Relaxed structures from a DFT study of the etch step (*N)2(*NH)Si(OH) + HF(g) + HF(g) → (*N)2SiF(OH)···*NH2 + HF(g) (HF adding across the Si-N back bond (to *NH), with a second HF as the proton's relay) on β-Si3N4(0001) with 6.0 OH and 6.0 NH per nm²

They can include metastable forms, forms that only their symmetry keeps from distorting, and reference structures, such as a clean host or a free molecule. Many lattices were held, and may come from another functional. Learned potentials proposed many of the starting structures, and made any amorphous part.

A slab (2 F, 38 H, 60 N, 9 O and 45 Si atoms), relaxed in r2SCAN+rVV10 with the first 60 atoms held:
154
Lattice="13.1581 0 0 -6.5791 11.3953 0 0 0 25" pbc="T T F"
H 10.907 0.976 6
H 6.859 1.361 6
H 1.971 1.461 6
H 4.328 4.775 6
H 0.28 5.159 6
H 8.55 5.26 6
H -2.251 8.573 6
H 6.859 8.958 6
H 1.971 9.058 6
H 4.546 1.866 6.36
H -0.657 2.727 6.36
H 9.269 3.005 6.359
H -2.033 5.664 6.36
H 5.922 6.525 6.36
H 2.689 6.803 6.359
H 4.546 9.463 6.36
H -0.657 10.323 6.36
H -3.89 10.602 6.359
N 8.772 0 7.197
Si 10.487 0.212 7.197
Si 7.731 1.379 7.197
Si 1.52 2.207 7.197
N -0.203 2.392 7.197
N 4.609 2.426 7.197
N 8.752 2.779 7.197
N 2.193 3.798 7.197
Si 3.908 4.011 7.197
Si 1.152 5.177 7.197
Si 8.099 6.006 7.197
N -1.97 6.225 7.197
N 6.376 6.191 7.197
N 2.173 6.577 7.197
N -4.386 7.597 7.197
Si -2.672 7.809 7.197
Si 7.731 8.975 7.197
Si 1.52 9.804 7.197
N -0.203 9.989 7.197
N 4.609 10.023 7.197
N -4.406 10.375 7.197
N 4.386 0 8.649
N 10.985 1.02 8.649
N 1.97 1.372 8.649
N 6.783 1.406 8.649
Si 5.059 1.591 8.649
Si -1.152 2.42 8.649
Si 9.251 3.586 8.649
N -2.193 3.799 8.649
N 4.406 4.818 8.649
N 0.203 5.205 8.649
N 8.549 5.171 8.649
Si -1.52 5.389 8.649
Si 5.427 6.218 8.649
Si 2.672 7.384 8.649
N 4.386 7.597 8.649
N -2.173 8.617 8.649
N 1.97 8.969 8.649
N 6.782 9.003 8.649
Si 5.059 9.188 8.649
Si -1.152 10.017 8.649
Si -3.908 11.183 8.649
N 8.772 0 10.128
Si 10.491 0.198 10.097
Si 7.739 1.392 10.097
Si 1.512 2.212 10.099
N -0.218 2.386 10.097
N 4.618 2.412 10.099
N 8.767 2.789 10.098
N 2.192 3.803 10.114
Si 3.912 3.998 10.096
Si 1.158 5.192 10.099
Si 8.085 6.009 10.098
N -1.966 6.206 10.098
N 6.358 6.193 10.097
N 2.183 6.593 10.099
N -4.382 7.595 10.113
Si -2.663 7.794 10.101
Si 7.742 8.982 10.094
Si 1.499 9.805 10.097
N -0.224 9.995 10.102
N 4.615 10.008 10.099
N -4.398 10.39 10.099
N 4.416 4.792 11.545
N 0.217 5.234 11.549
N 8.516 5.172 11.549
N 6.795 8.987 11.535
Si 5.087 9.17 11.549
N 10.995 0.996 11.563
N 1.974 1.395 11.552
N 6.802 1.431 11.551
Si 5.077 1.586 11.562
Si -1.158 2.411 11.56
Si 9.248 3.611 11.556
N -2.192 3.798 11.646
Si -1.505 5.389 11.567
Si 5.413 6.202 11.557
Si 2.661 7.403 11.562
N -2.163 8.587 11.553
N 1.941 8.976 11.551
Si -1.176 10 11.566
Si -3.921 11.2 11.565
N 4.384 0.003 11.656
N 4.38 7.593 11.654
N -0.16 2.417 12.944
N -4.445 10.326 12.922
Si 10.469 0.191 12.987
Si 7.737 1.368 13.009
Si 1.531 2.225 13.004
N 4.575 2.446 12.972
N 8.771 2.732 12.958
Si 3.89 4.023 13.011
Si 1.148 5.164 13.015
Si 8.106 6.014 13.016
N -2.022 6.238 12.968
N 6.401 6.215 12.966
N 2.175 6.542 12.972
Si -2.697 7.822 13.029
Si 7.732 8.952 13.006
Si 1.525 9.809 13.015
N -0.171 10.02 12.968
N 4.572 10.027 12.956
N 2.194 3.811 13.126
N 8.764 7.59 13.132
N 2.194 11.392 13.158
H 4.116 1.823 13.637
H 2.953 6.435 13.625
H 6.105 6.94 13.622
H 4.113 9.399 13.618
H -0.494 10.709 13.646
H 9.509 2.76 13.661
H -0.525 3.044 13.657
H -2.445 5.612 13.656
H -4.028 10.633 13.794
H 6.04 1.976 14.244
H 5.264 5.214 14.224
H 1.882 8.034 14.243
O 6.776 1.344 14.33
O 2.077 1.36 14.292
H 8.41 4.268 14.336
O 4.35 4.89 14.317
O 0.197 5.12 14.338
O 8.603 5.215 14.343
H -0.562 5.724 14.284
O -2.223 8.647 14.349
H -1.303 8.946 14.284
O 6.753 8.911 14.316
O 2.059 8.988 14.324
H 6.052 9.579 14.251
O 10.937 0.975 14.397
H 10.241 0.888 15.063
H 1.638 1.573 15.124
H 12.143 1.513 15.162
F 10.907 3.801 15.275
H -1.49 3.373 15.626
F -0.445 2.012 15.78

A slab (2 F, 38 H, 60 N, 9 O and 45 Si atoms), relaxed in r2SCAN+rVV10 with the first 60 atoms held:
154
Lattice="13.1581 0 0 -6.5791 11.3953 0 0 0 25" pbc="T T F"
H 10.907 0.976 6
H 6.859 1.361 6
H 1.971 1.461 6
H 4.328 4.775 6
H 0.28 5.159 6
H 8.55 5.26 6
H -2.251 8.573 6
H 6.859 8.958 6
H 1.971 9.058 6
H 4.546 1.866 6.36
H -0.657 2.727 6.36
H 9.269 3.005 6.359
H -2.033 5.664 6.36
H 5.922 6.525 6.36
H 2.689 6.803 6.359
H 4.546 9.463 6.36
H -0.657 10.323 6.36
H -3.89 10.602 6.359
N 8.772 0 7.197
Si 10.487 0.212 7.197
Si 7.731 1.379 7.197
Si 1.52 2.207 7.197
N -0.203 2.392 7.197
N 4.609 2.426 7.197
N 8.752 2.779 7.197
N 2.193 3.798 7.197
Si 3.908 4.011 7.197
Si 1.152 5.177 7.197
Si 8.099 6.006 7.197
N -1.97 6.225 7.197
N 6.376 6.191 7.197
N 2.173 6.577 7.197
N -4.386 7.597 7.197
Si -2.672 7.809 7.197
Si 7.731 8.975 7.197
Si 1.52 9.804 7.197
N -0.203 9.989 7.197
N 4.609 10.023 7.197
N -4.406 10.375 7.197
N 4.386 0 8.649
N 10.985 1.02 8.649
N 1.97 1.372 8.649
N 6.783 1.406 8.649
Si 5.059 1.591 8.649
Si -1.152 2.42 8.649
Si 9.251 3.586 8.649
N -2.193 3.799 8.649
N 4.406 4.818 8.649
N 0.203 5.205 8.649
N 8.549 5.171 8.649
Si -1.52 5.389 8.649
Si 5.427 6.218 8.649
Si 2.672 7.384 8.649
N 4.386 7.597 8.649
N -2.173 8.617 8.649
N 1.97 8.969 8.649
N 6.782 9.003 8.649
Si 5.059 9.188 8.649
Si -1.152 10.017 8.649
Si -3.908 11.183 8.649
N 8.774 0.002 10.114
Si 10.492 0.192 10.101
Si 7.739 1.392 10.099
Si 1.52 2.214 10.097
N -0.214 2.403 10.104
N 4.611 2.408 10.1
N 8.769 2.79 10.101
N 2.196 3.802 10.108
Si 3.918 3.998 10.094
Si 1.161 5.189 10.095
Si 8.085 6.008 10.099
N -1.962 6.21 10.098
N 6.36 6.192 10.095
N 2.182 6.59 10.099
N -4.383 7.594 10.109
Si -2.666 7.798 10.101
Si 7.739 8.98 10.097
Si 1.499 9.809 10.096
N -0.225 9.998 10.101
N 4.617 10.005 10.099
N -4.403 10.392 10.101
Si -1.215 2.416 11.509
N 4.423 4.794 11.54
N 0.215 5.204 11.55
N 8.514 5.172 11.55
N 1.939 8.973 11.54
N 6.795 8.984 11.537
N 11.01 0.983 11.566
N 1.958 1.392 11.558
N 6.798 1.436 11.55
Si 5.078 1.583 11.564
Si 9.229 3.608 11.571
N 10.958 3.808 11.646
Si -1.509 5.402 11.567
Si 5.422 6.205 11.561
Si 2.669 7.414 11.555
N -2.17 8.59 11.551
Si 5.086 9.175 11.56
Si -1.176 9.999 11.568
Si -3.922 11.19 11.571
N 4.379 0.002 11.656
N 4.386 7.592 11.65
N -4.461 10.335 12.933
Si 10.463 0.193 13.04
Si 7.74 1.359 13.014
Si 1.615 2.233 13.018
N -0.191 2.438 13.002
N 4.547 2.448 12.96
N 8.768 2.729 12.973
Si 3.896 4.032 13.002
Si 1.161 5.196 13.004
Si 8.115 6.012 13.024
N -2.012 6.246 12.968
N 6.407 6.206 12.974
N 2.179 6.559 12.965
Si -2.697 7.826 13.031
Si 7.728 8.949 13.012
Si 1.525 9.811 13.007
N -0.175 10.006 12.966
N 4.571 10.025 12.961
N 2.192 3.827 13.082
N 8.766 7.591 13.122
N 2.183 11.385 13.098
H -0.548 1.688 13.614
H -0.443 3.263 13.58
H 2.942 6.472 13.638
H 6.109 6.929 13.632
H 4.141 9.397 13.641
H 4.206 1.831 13.695
H 9.521 2.679 13.666
H -2.424 5.623 13.666
H -0.495 10.688 13.654
H -4.056 10.648 13.809
O 10.88 1.045 14.323
O 6.775 1.303 14.33
O 1.946 1.384 14.347
H 8.487 4.266 14.348
O 4.33 4.89 14.317
O 0.244 5.068 14.334
H 5.246 5.211 14.254
O 8.647 5.22 14.34
H 1.846 8.061 14.293
H -1.312 8.939 14.313
O 6.761 8.882 14.327
O 2.06 9.006 14.323
H 6.086 9.575 14.338
H 6.12 2.013 14.363
H -0.535 5.632 14.413
O -2.236 8.653 14.351
H 11.659 1.107 14.97
H 1.217 1.437 15.029
F -1.808 3.597 15.337
F -0.305 1.664 15.613
H -1.18 2.904 15.604

A slab (2 F, 38 H, 60 N, 9 O and 45 Si atoms), relaxed in r2SCAN+rVV10 with the first 60 atoms held:
154
Lattice="13.1581 0 0 -6.5791 11.3953 0 0 0 25" pbc="T T F"
H 10.907 0.976 6
H 6.859 1.361 6
H 1.971 1.461 6
H 4.328 4.775 6
H 0.28 5.159 6
H 8.55 5.26 6
H -2.251 8.573 6
H 6.859 8.958 6
H 1.971 9.058 6
H 4.546 1.866 6.36
H -0.657 2.727 6.36
H 9.269 3.005 6.359
H -2.033 5.664 6.36
H 5.922 6.525 6.36
H 2.689 6.803 6.359
H 4.546 9.463 6.36
H -0.657 10.323 6.36
H -3.89 10.602 6.359
N 8.772 0 7.197
Si 10.487 0.212 7.197
Si 7.731 1.379 7.197
Si 1.52 2.207 7.197
N -0.203 2.392 7.197
N 4.609 2.426 7.197
N 8.752 2.779 7.197
N 2.193 3.798 7.197
Si 3.908 4.011 7.197
Si 1.152 5.177 7.197
Si 8.099 6.006 7.197
N -1.97 6.225 7.197
N 6.376 6.191 7.197
N 2.173 6.577 7.197
N -4.386 7.597 7.197
Si -2.672 7.809 7.197
Si 7.731 8.975 7.197
Si 1.52 9.804 7.197
N -0.203 9.989 7.197
N 4.609 10.023 7.197
N -4.406 10.375 7.197
N 4.386 0 8.649
N 10.985 1.02 8.649
N 1.97 1.372 8.649
N 6.783 1.406 8.649
Si 5.059 1.591 8.649
Si -1.152 2.42 8.649
Si 9.251 3.586 8.649
N -2.193 3.799 8.649
N 4.406 4.818 8.649
N 0.203 5.205 8.649
N 8.549 5.171 8.649
Si -1.52 5.389 8.649
Si 5.427 6.218 8.649
Si 2.672 7.384 8.649
N 4.386 7.597 8.649
N -2.173 8.617 8.649
N 1.97 8.969 8.649
N 6.782 9.003 8.649
Si 5.059 9.188 8.649
Si -1.152 10.017 8.649
Si -3.908 11.183 8.649
N 8.773 0.001 10.122
Si 10.491 0.193 10.097
Si 7.738 1.39 10.1
Si 1.522 2.213 10.097
N -0.213 2.406 10.107
N 4.61 2.409 10.098
N 8.771 2.788 10.101
N 2.195 3.803 10.11
Si 3.917 3.999 10.094
Si 1.163 5.191 10.092
Si 8.083 6.008 10.097
N -1.965 6.21 10.096
N 6.358 6.186 10.098
N 2.179 6.593 10.102
N -4.383 7.591 10.104
Si -2.668 7.8 10.099
Si 7.736 8.976 10.101
Si 1.5 9.805 10.101
N -0.224 10.001 10.099
N 4.617 10.008 10.099
N -4.405 10.388 10.099
N 6.795 1.436 11.549
Si -1.2 2.419 11.519
N 4.412 4.795 11.542
N 0.211 5.203 11.54
N 8.517 5.17 11.546
N -2.166 8.597 11.545
N 1.935 8.973 11.549
N 6.793 8.964 11.537
N 10.993 1.007 11.555
N 1.955 1.385 11.551
Si 5.072 1.585 11.563
Si 9.233 3.606 11.567
Si -1.509 5.406 11.563
Si 5.416 6.204 11.563
Si 2.663 7.412 11.566
Si 5.084 9.171 11.56
Si -1.171 10.007 11.567
Si -3.927 11.182 11.573
N 4.375 0.004 11.658
N -2.194 3.808 11.67
N 4.38 7.586 11.651
N 4.557 10.042 12.919
N -4.469 10.321 12.932
Si 10.466 0.195 13.013
Si 7.726 1.357 13.016
Si 1.626 2.199 13.027
N -0.182 2.404 13.043
N 4.553 2.454 12.96
N 8.762 2.726 12.968
Si 3.883 4.031 13.003
Si 1.148 5.178 12.998
Si 8.11 6.016 13.015
N 6.402 6.199 12.977
N -2.013 6.258 12.965
N 2.159 6.548 12.973
Si -2.706 7.843 13.02
Si 7.703 8.946 13.031
Si 1.538 9.813 13.022
N -0.165 10.021 12.96
N 8.767 0.005 13.131
N 2.173 3.812 13.096
N 8.764 7.587 13.107
H -0.684 1.69 13.637
H -0.381 3.27 13.576
H -2.491 5.641 13.625
H 6.104 6.92 13.64
H 4.152 1.833 13.663
H 9.507 2.676 13.662
H 2.917 6.473 13.653
H -0.493 10.694 13.652
H 4.465 9.475 13.756
H -4.036 10.629 13.797
H -0.591 5.695 14.236
O 11.064 1.042 14.277
O 6.758 1.327 14.329
O 2.141 1.35 14.281
H 6.054 1.992 14.296
H 8.415 4.253 14.295
O 4.307 4.894 14.318
O 0.14 5.052 14.28
H 5.224 5.213 14.265
O 8.649 5.193 14.319
H 1.811 8.065 14.322
O -2.241 8.666 14.341
O 6.738 8.838 14.323
H -1.318 8.957 14.301
O 2.026 9.008 14.349
H 6.429 9.64 14.818
H 11.535 0.438 14.953
H 1.645 1.299 15.161
F 5.876 10.908 15.63
H 0.13 0.355 16.096
F 0.794 1.114 16.347

A slab (2 F, 38 H, 60 N, 9 O and 45 Si atoms), relaxed in r2SCAN+rVV10 with the first 60 atoms held:
154
Lattice="13.1581 0 0 -6.5791 11.3953 0 0 0 25" pbc="T T F"
H 10.907 0.976 6
H 6.859 1.361 6
H 1.971 1.461 6
H 4.328 4.775 6
H 0.28 5.159 6
H 8.55 5.26 6
H -2.251 8.573 6
H 6.859 8.958 6
H 1.971 9.058 6
H 4.546 1.866 6.36
H -0.657 2.727 6.36
H 9.269 3.005 6.359
H -2.033 5.664 6.36
H 5.922 6.525 6.36
H 2.689 6.803 6.359
H 4.546 9.463 6.36
H -0.657 10.323 6.36
H -3.89 10.602 6.359
N 8.772 0 7.197
Si 10.487 0.212 7.197
Si 7.731 1.379 7.197
Si 1.52 2.207 7.197
N -0.203 2.392 7.197
N 4.609 2.426 7.197
N 8.752 2.779 7.197
N 2.193 3.798 7.197
Si 3.908 4.011 7.197
Si 1.152 5.177 7.197
Si 8.099 6.006 7.197
N -1.97 6.225 7.197
N 6.376 6.191 7.197
N 2.173 6.577 7.197
N -4.386 7.597 7.197
Si -2.672 7.809 7.197
Si 7.731 8.975 7.197
Si 1.52 9.804 7.197
N -0.203 9.989 7.197
N 4.609 10.023 7.197
N -4.406 10.375 7.197
N 4.386 0 8.649
N 10.985 1.02 8.649
N 1.97 1.372 8.649
N 6.783 1.406 8.649
Si 5.059 1.591 8.649
Si -1.152 2.42 8.649
Si 9.251 3.586 8.649
N -2.193 3.799 8.649
N 4.406 4.818 8.649
N 0.203 5.205 8.649
N 8.549 5.171 8.649
Si -1.52 5.389 8.649
Si 5.427 6.218 8.649
Si 2.672 7.384 8.649
N 4.386 7.597 8.649
N -2.173 8.617 8.649
N 1.97 8.969 8.649
N 6.782 9.003 8.649
Si 5.059 9.188 8.649
Si -1.152 10.017 8.649
Si -3.908 11.183 8.649
Si 10.489 0.188 10.089
Si 7.744 1.38 10.09
Si 1.523 2.193 10.145
N -0.213 2.398 10.092
N 4.618 2.418 10.09
N 8.771 2.781 10.094
N 2.194 3.791 10.124
Si 3.911 4.001 10.093
Si 1.164 5.178 10.095
Si 8.082 6.011 10.095
N -1.959 6.21 10.098
N 6.357 6.194 10.097
N 2.177 6.588 10.099
N -4.382 7.596 10.111
Si -2.664 7.8 10.1
Si 7.742 8.987 10.099
Si 1.495 9.798 10.1
N -0.227 9.997 10.102
N 4.622 10.007 10.101
N -4.406 10.402 10.106
N 2.196 11.385 10.114
N 10.983 1.001 11.548
N 6.808 1.41 11.533
Si 5.089 1.599 11.549
Si -1.205 2.416 11.484
N 4.389 4.822 11.532
N 0.221 5.182 11.55
N 8.51 5.162 11.541
N -2.163 8.593 11.549
N 6.792 8.964 11.538
N 1.922 1.392 11.634
Si 9.23 3.6 11.555
N 10.957 3.804 11.648
Si -1.499 5.395 11.559
Si 5.409 6.212 11.557
Si 2.66 7.398 11.564
N 1.928 8.962 11.55
Si 5.085 9.178 11.563
Si -1.182 10.015 11.566
Si -3.935 11.213 11.589
N 4.377 0.019 11.657
N 4.377 7.599 11.663
N 4.673 2.512 12.94
N 4.579 10.057 12.944
N -4.442 10.277 12.919
Si 10.442 0.194 12.991
Si 7.722 1.348 13.004
N -0.21 2.398 12.968
N 8.762 2.714 12.953
Si 3.9 4.033 12.996
Si 1.166 5.14 13.015
Si 8.106 5.995 13.012
N -2.012 6.243 12.962
N 6.403 6.203 12.967
N 2.17 6.522 12.969
Si -2.7 7.827 13.017
Si 7.723 8.92 13.008
Si 1.52 9.797 13.017
N -0.181 10.013 12.971
N 8.769 7.56 13.12
N 2.175 11.381 13.127
N 2.199 3.778 13.166
Si 1.619 2.157 13.257
H -0.411 3.251 13.517
H -0.715 1.712 13.561
H 4.183 1.868 13.575
H -2.488 5.623 13.621
H 2.94 6.441 13.637
H 6.086 6.895 13.647
H -0.489 10.718 13.642
H 9.502 2.678 13.652
H 4.321 9.439 13.709
H -3.907 10.489 13.752
O 2.707 1.172 14.083
H 6.031 1.977 14.211
H -0.589 5.715 14.185
O 10.961 1.104 14.265
O 6.755 1.332 14.317
H 8.389 4.222 14.276
O 4.323 4.907 14.314
O 0.135 5.068 14.28
H 5.25 5.192 14.269
O 8.624 5.162 14.319
H 1.844 8.038 14.287
O -2.234 8.651 14.34
O 6.776 8.86 14.34
H -1.324 8.978 14.262
O 2.039 8.987 14.334
H 6.512 9.713 14.71
H 11.42 0.646 14.992
H 2.58 1.272 15.033
F 0.886 2.237 15.008
H 0.316 1.015 15.466
F 13.026 0.154 15.652

A slab (2 F, 38 H, 60 N, 9 O and 45 Si atoms), relaxed in r2SCAN+rVV10 with the first 60 atoms held:
154
Lattice="13.1581 0 0 -6.5791 11.3953 0 0 0 25" pbc="T T F"
H 10.907 0.976 6
H 6.859 1.361 6
H 1.971 1.461 6
H 4.328 4.775 6
H 0.28 5.159 6
H 8.55 5.26 6
H -2.251 8.573 6
H 6.859 8.958 6
H 1.971 9.058 6
H 4.546 1.866 6.36
H -0.657 2.727 6.36
H 9.269 3.005 6.359
H -2.033 5.664 6.36
H 5.922 6.525 6.36
H 2.689 6.803 6.359
H 4.546 9.463 6.36
H -0.657 10.323 6.36
H -3.89 10.602 6.359
N 8.772 0 7.197
Si 10.487 0.212 7.197
Si 7.731 1.379 7.197
Si 1.52 2.207 7.197
N -0.203 2.392 7.197
N 4.609 2.426 7.197
N 8.752 2.779 7.197
N 2.193 3.798 7.197
Si 3.908 4.011 7.197
Si 1.152 5.177 7.197
Si 8.099 6.006 7.197
N -1.97 6.225 7.197
N 6.376 6.191 7.197
N 2.173 6.577 7.197
N -4.386 7.597 7.197
Si -2.672 7.809 7.197
Si 7.731 8.975 7.197
Si 1.52 9.804 7.197
N -0.203 9.989 7.197
N 4.609 10.023 7.197
N -4.406 10.375 7.197
N 4.386 0 8.649
N 10.985 1.02 8.649
N 1.97 1.372 8.649
N 6.783 1.406 8.649
Si 5.059 1.591 8.649
Si -1.152 2.42 8.649
Si 9.251 3.586 8.649
N -2.193 3.799 8.649
N 4.406 4.818 8.649
N 0.203 5.205 8.649
N 8.549 5.171 8.649
Si -1.52 5.389 8.649
Si 5.427 6.218 8.649
Si 2.672 7.384 8.649
N 4.386 7.597 8.649
N -2.173 8.617 8.649
N 1.97 8.969 8.649
N 6.782 9.003 8.649
Si 5.059 9.188 8.649
Si -1.152 10.017 8.649
Si -3.908 11.183 8.649
Si 10.484 0.198 10.096
Si 7.738 1.389 10.095
Si 1.51 2.212 10.097
N -0.217 2.391 10.101
N 4.61 2.41 10.098
N 8.76 2.79 10.096
N 2.193 3.804 10.125
Si 3.916 4 10.097
Si 1.162 5.196 10.095
Si 8.086 6.008 10.096
N -1.964 6.204 10.101
N 6.36 6.193 10.098
N 2.19 6.591 10.1
N -4.38 7.594 10.11
Si -2.662 7.794 10.099
Si 7.742 8.981 10.097
Si 1.5 9.806 10.097
N -0.224 9.995 10.1
N 4.621 10.011 10.101
N -4.399 10.392 10.103
N 2.186 11.392 10.108
N 10.954 1.012 11.54
N 6.794 1.433 11.544
N 4.422 4.797 11.548
N 0.218 5.234 11.549
N 8.519 5.17 11.545
N 1.94 8.973 11.545
N 6.807 8.991 11.545
N 1.982 1.394 11.555
Si 5.076 1.582 11.556
Si -1.178 2.395 11.554
Si 9.24 3.6 11.559
Si -1.507 5.379 11.564
Si 5.419 6.214 11.562
Si 2.677 7.416 11.558
N -2.153 8.584 11.55
Si 5.092 9.197 11.57
Si -1.164 9.999 11.567
Si -3.917 11.193 11.572
N 10.959 3.796 11.653
N 4.394 7.606 11.659
N -2.195 11.392 11.666
N -0.158 2.396 12.92
N 4.59 10.078 12.945
Si 10.465 0.227 13.014
Si 7.727 1.358 13.01
Si 1.52 2.237 12.982
N 4.561 2.445 12.961
N 8.753 2.735 12.969
Si 3.9 4.027 13.01
Si 1.165 5.171 12.991
Si 8.116 6.013 13.01
N -1.996 6.229 12.988
N 6.411 6.218 12.974
N 2.192 6.535 12.957
Si -2.681 7.818 13.02
Si 7.736 8.947 13.015
Si 1.544 9.814 13.016
N -0.164 10.013 12.968
N -4.442 10.341 12.958
N 8.762 0.003 13.117
N -4.373 7.584 13.111
N 2.196 3.811 13.151
H 4.138 1.812 13.638
H 9.519 2.653 13.639
H -2.522 5.612 13.613
H 2.954 6.459 13.632
H 6.105 6.93 13.639
H -0.471 10.721 13.636
H 4.387 9.478 13.739
H -3.802 10.431 13.743
H -0.625 2.685 13.773
H 6.039 1.988 14.249
H 8.452 4.231 14.234
H 5.269 5.203 14.246
H -0.606 5.746 14.189
H -1.305 8.99 14.25
O 10.879 1.109 14.325
O 6.746 1.325 14.316
O 4.355 4.878 14.326
O 0.2 5.202 14.332
O 8.646 5.182 14.312
H 1.85 8.048 14.274
O -2.219 8.668 14.33
O 6.779 8.846 14.331
O 2.05 8.995 14.331
O 1.966 1.423 14.381
H 6.54 9.701 14.724
H 11.714 0.86 14.753
H 0.865 0.493 14.866
H 1.887 2.07 15.111
F 0.088 0.035 15.258
H 0.399 4.076 15.368
F 0.567 3.251 15.847

A slab (2 F, 38 H, 60 N, 9 O and 45 Si atoms), relaxed in r2SCAN+rVV10 with the first 60 atoms held:
154
Lattice="13.1581 0 0 -6.5791 11.3953 0 0 0 25" pbc="T T F"
H 10.907 0.976 6
H 6.859 1.361 6
H 1.971 1.461 6
H 4.328 4.775 6
H 0.28 5.159 6
H 8.55 5.26 6
H -2.251 8.573 6
H 6.859 8.958 6
H 1.971 9.058 6
H 4.546 1.866 6.36
H -0.657 2.727 6.36
H 9.269 3.005 6.359
H -2.033 5.664 6.36
H 5.922 6.525 6.36
H 2.689 6.803 6.359
H 4.546 9.463 6.36
H -0.657 10.323 6.36
H -3.89 10.602 6.359
N 8.772 0 7.197
Si 10.487 0.212 7.197
Si 7.731 1.379 7.197
Si 1.52 2.207 7.197
N -0.203 2.392 7.197
N 4.609 2.426 7.197
N 8.752 2.779 7.197
N 2.193 3.798 7.197
Si 3.908 4.011 7.197
Si 1.152 5.177 7.197
Si 8.099 6.006 7.197
N -1.97 6.225 7.197
N 6.376 6.191 7.197
N 2.173 6.577 7.197
N -4.386 7.597 7.197
Si -2.672 7.809 7.197
Si 7.731 8.975 7.197
Si 1.52 9.804 7.197
N -0.203 9.989 7.197
N 4.609 10.023 7.197
N -4.406 10.375 7.197
N 4.386 0 8.649
N 10.985 1.02 8.649
N 1.97 1.372 8.649
N 6.783 1.406 8.649
Si 5.059 1.591 8.649
Si -1.152 2.42 8.649
Si 9.251 3.586 8.649
N -2.193 3.799 8.649
N 4.406 4.818 8.649
N 0.203 5.205 8.649
N 8.549 5.171 8.649
Si -1.52 5.389 8.649
Si 5.427 6.218 8.649
Si 2.672 7.384 8.649
N 4.386 7.597 8.649
N -2.173 8.617 8.649
N 1.97 8.969 8.649
N 6.782 9.003 8.649
Si 5.059 9.188 8.649
Si -1.152 10.017 8.649
Si -3.908 11.183 8.649
Si 10.484 0.2 10.097
Si 7.739 1.39 10.096
Si 1.505 2.21 10.096
N -0.22 2.394 10.099
N 4.612 2.41 10.098
N 8.757 2.794 10.097
N 2.192 3.8 10.129
Si 3.914 3.999 10.1
Si 1.161 5.193 10.098
Si 8.083 6.007 10.097
N -1.964 6.206 10.101
N 6.357 6.196 10.101
N 2.192 6.588 10.099
N -4.384 7.595 10.113
Si -2.664 7.793 10.095
Si 7.74 8.982 10.099
Si 1.505 9.804 10.096
N -0.22 9.991 10.097
N 4.622 10.011 10.102
N -4.389 10.383 10.098
N 2.187 11.393 10.106
N 10.952 1.014 11.54
N 1.97 1.379 11.543
N 6.797 1.434 11.545
N 8.517 5.177 11.549
N -2.157 8.587 11.547
N 1.942 8.968 11.544
Si -3.896 11.201 11.546
Si 5.082 1.588 11.559
Si -1.18 2.398 11.556
Si 9.236 3.603 11.563
N 10.954 3.798 11.647
N 4.415 4.794 11.556
N 0.219 5.23 11.553
Si -1.504 5.374 11.561
Si 5.413 6.211 11.566
Si 2.677 7.408 11.56
N 6.812 9.027 11.559
Si 5.088 9.205 11.577
Si -1.153 9.995 11.562
N 4.396 7.61 11.663
N -2.181 11.391 11.656
N -0.164 2.402 12.914
Si 10.461 0.237 13.018
Si 7.728 1.36 13.012
Si 1.51 2.215 12.997
N 4.558 2.441 12.964
N 8.747 2.741 12.974
Si 3.889 4.019 13.023
Si 1.161 5.155 13.007
Si 8.115 6.025 13.011
N -2 6.229 12.983
N 6.412 6.232 12.974
N 2.197 6.517 12.952
Si -2.679 7.81 13.01
Si 7.742 8.97 13.024
Si 1.548 9.811 13.013
N -0.163 10.003 12.97
N 4.591 10.087 12.955
N -4.366 10.346 12.983
N 8.758 0 13.107
N -4.376 7.603 13.115
N 2.187 3.787 13.18
H 4.135 1.815 13.648
H 9.514 2.655 13.644
H -2.511 5.611 13.62
H 2.952 6.454 13.635
H 6.091 6.928 13.647
H -3.552 10.163 13.579
H -0.459 10.727 13.627
H 4.36 9.484 13.74
H -0.623 2.645 13.789
H 2.001 0.332 13.956
H -0.598 5.81 14.144
H -1.31 9.01 14.225
O 10.831 1.143 14.317
O 1.943 1.275 14.291
O 6.746 1.308 14.316
H 6.044 1.976 14.276
H 8.463 4.253 14.254
O 4.355 4.877 14.33
O 0.185 5.244 14.332
H 5.272 5.189 14.255
O 8.651 5.205 14.316
H 1.849 8.047 14.284
O -2.227 8.691 14.307
O 2.06 8.993 14.326
O 6.808 8.925 14.356
H 6.527 9.775 14.726
H 11.64 0.954 14.82
H 0.712 0.79 15.18
H -0.118 4.027 15.276
F -0.024 0.232 15.479
F -0.354 3.178 15.662
